Relaxed point defects in GaN (P63mc)

Each is one defect in a periodic cell, named by the atoms that it adds and removes. Nearby atoms may have rearranged, and its site needn't be the most stable one. Unless it was free, the lattice is the bulk crystal's, which may come from another functional.

One interstitial N atom (Ga36N37, atomic moments summing to 0.8 μB), loosely relaxed in r2SCAN:
73
Lattice="9.5494 0 0 4.7747 8.27 0 0 0 10.3669" pbc="T T T"
Ga 4.785 4.603 0.015
Ga 9.55 7.35 0.005
N 9.084 1.627 1.607
N 3.236 1.856 1.924
N 6.271 1.851 1.922
N 11.176 4.623 1.928
N 12.705 7.291 1.925
N 4.796 4.615 1.962
N 7.985 4.574 1.961
N 9.54 7.343 1.961
N 6.372 7.377 1.958
Ga 7.714 0.802 2.594
Ga 4.758 0.914 2.594
Ga 3.198 3.683 2.585
Ga 6.373 3.668 2.591
Ga 7.948 6.419 2.591
Ga 11.135 6.422 2.59
Ga 4.774 6.453 2.594
Ga 1.823 0.867 2.719
N 9.877 1.997 2.651
Ga 9.615 3.878 2.727
N 4.786 0.919 4.542
N 7.915 0.9 4.514
N 3.194 3.682 4.542
N 6.378 3.681 4.542
N 4.786 6.444 4.543
N 7.962 6.433 4.541
N 11.149 6.443 4.539
N 1.697 0.877 4.646
N 9.564 3.784 4.649
Ga 9.57 1.847 4.97
Ga 6.364 1.847 5.184
Ga 3.231 1.858 5.228
Ga 4.786 4.603 5.181
Ga 7.944 4.619 5.222
Ga 11.182 4.627 5.226
Ga 6.384 7.328 5.222
Ga 9.553 7.352 5.185
Ga 12.738 7.35 5.18
N 9.543 1.83 7.04
N 6.348 1.846 7.12
N 4.777 4.595 7.136
N 9.543 7.344 7.136
N 12.732 7.331 7.117
N 3.199 1.852 7.161
N 7.942 4.602 7.158
N 11.163 4.599 7.159
N 6.368 7.33 7.159
Ga 1.584 0.923 7.707
Ga 7.95 0.914 7.687
Ga 9.55 3.663 7.705
Ga 4.777 0.91 7.777
Ga 3.195 3.682 7.797
Ga 6.361 3.674 7.785
Ga 4.772 6.428 7.783
Ga 7.958 6.429 7.807
Ga 11.137 6.436 7.779
N 7.903 0.887 9.621
N 1.603 0.917 9.68
N 4.766 0.907 9.718
N 3.197 3.683 9.743
N 6.371 3.676 9.736
N 9.557 3.679 9.674
N 4.778 6.438 9.734
N 11.129 6.427 9.722
N 7.958 6.426 9.754
Ga 9.515 1.81 10.142
Ga 3.184 1.839 10.345
Ga 6.357 1.829 10.339
Ga 11.14 4.589 10.346
Ga 12.722 7.351 10.338
Ga 7.976 4.576 10.364
Ga 6.366 7.367 10.363
